Relaxed point defects in CdInAsTe (R3m)

Each is one defect in a periodic cell, named by the atoms that it adds and removes. Nearby atoms may have rearranged, and its site needn't be the most stable one. Unless it was free, the lattice is the bulk crystal's, which may come from another functional.

Te in place of one As atom (As22Cd23In23Te24, charge +1), relaxed in r2SCAN:
92
Lattice="0 2.5627 14.8425 13.3161 -2.5627 7.4213 11.0967 11.5321 0" pbc="T T T"
As 4.499 0.01 2.641
As 6.662 3.826 2.643
As 8.858 7.627 2.643
Te 11.098 11.533 2.661
In 4.451 2.564 3.448
In 8.881 2.557 3.427
In 6.624 6.371 3.435
In 11.091 6.382 3.452
In 13.535 10.115 3.491
Te 11.055 -1.26 6.269
Te 4.446 2.567 6.287
Te 8.875 2.563 6.282
Te 13.317 2.566 6.278
Te 6.659 6.405 6.283
Te 11.099 6.393 6.289
Te 15.533 6.406 6.28
Te 8.874 10.246 6.309
Te 13.318 10.251 6.307
Te 17.75 10.253 6.28
Cd 6.661 1.281 7.447
Cd 11.1 1.303 7.435
Cd 15.539 1.309 7.432
Cd 4.439 5.13 7.446
Cd 8.874 5.123 7.446
Cd 13.322 5.122 7.447
Cd 17.752 5.128 7.443
Cd 19.953 8.951 7.438
Cd 2.243 1.295 7.461
Cd 11.098 8.938 7.455
Cd 15.548 8.956 7.459
As 2.222 1.281 10.082
As 6.656 1.283 10.07
As 11.053 1.321 10.062
As 15.578 1.322 10.061
As 4.446 5.127 10.067
As 8.866 5.134 10.067
As 13.314 5.124 10.069
As 17.761 5.133 10.067
As 11.093 8.961 10.075
As 15.515 8.971 10.079
As 19.912 8.983 10.064
In 2.224 3.848 10.822
In 6.654 3.842 10.839
In 11.079 3.878 10.848
In 8.867 7.686 10.844
In 13.304 7.679 10.848
In 11.095 11.52 10.828
In 15.535 11.527 10.845
In 8.855 0.005 10.872
In 13.314 0.251 10.914
In 15.54 3.878 10.852
In 21.969 7.56 10.913
In 17.708 7.68 10.858
Te 8.871 -0.002 13.711
Te 13.316 0.002 13.731
Te 6.67 3.845 13.696
Te 11.102 3.838 13.698
Te 15.536 3.841 13.701
Te 2.267 3.869 13.691
Te 8.886 7.683 13.701
Te 13.32 7.68 13.704
Te 17.753 7.682 13.705
Te 11.098 11.482 13.695
Te 15.546 11.529 13.699
Cd 4.468 2.549 14.855
Cd 8.884 2.562 14.862
Cd 13.318 2.58 14.882
Cd 6.665 6.405 14.86
Cd 11.102 6.397 14.865
Cd 15.537 6.399 14.87
Cd 19.957 6.395 14.883
Cd 8.855 10.238 14.859
Cd 13.343 10.237 14.856
Cd 17.755 10.241 14.871
Cd 22.172 10.259 14.881
As 8.893 2.569 17.484
As 13.319 2.566 17.503
As 11.1 6.403 17.49
As 15.541 6.387 17.491
As 19.972 6.405 17.503
As 13.333 10.187 17.483
As 17.758 10.246 17.494
As 22.194 10.245 17.502
In 11.097 1.278 18.246
In 6.701 1.266 18.268
In 13.316 5.124 18.267
In 17.755 5.117 18.266
In 15.561 8.931 18.273
In 19.969 8.961 18.265
Te 17.766 5.131 21.124
Te 19.971 8.965 21.118
Cd 13.321 0.001 22.06
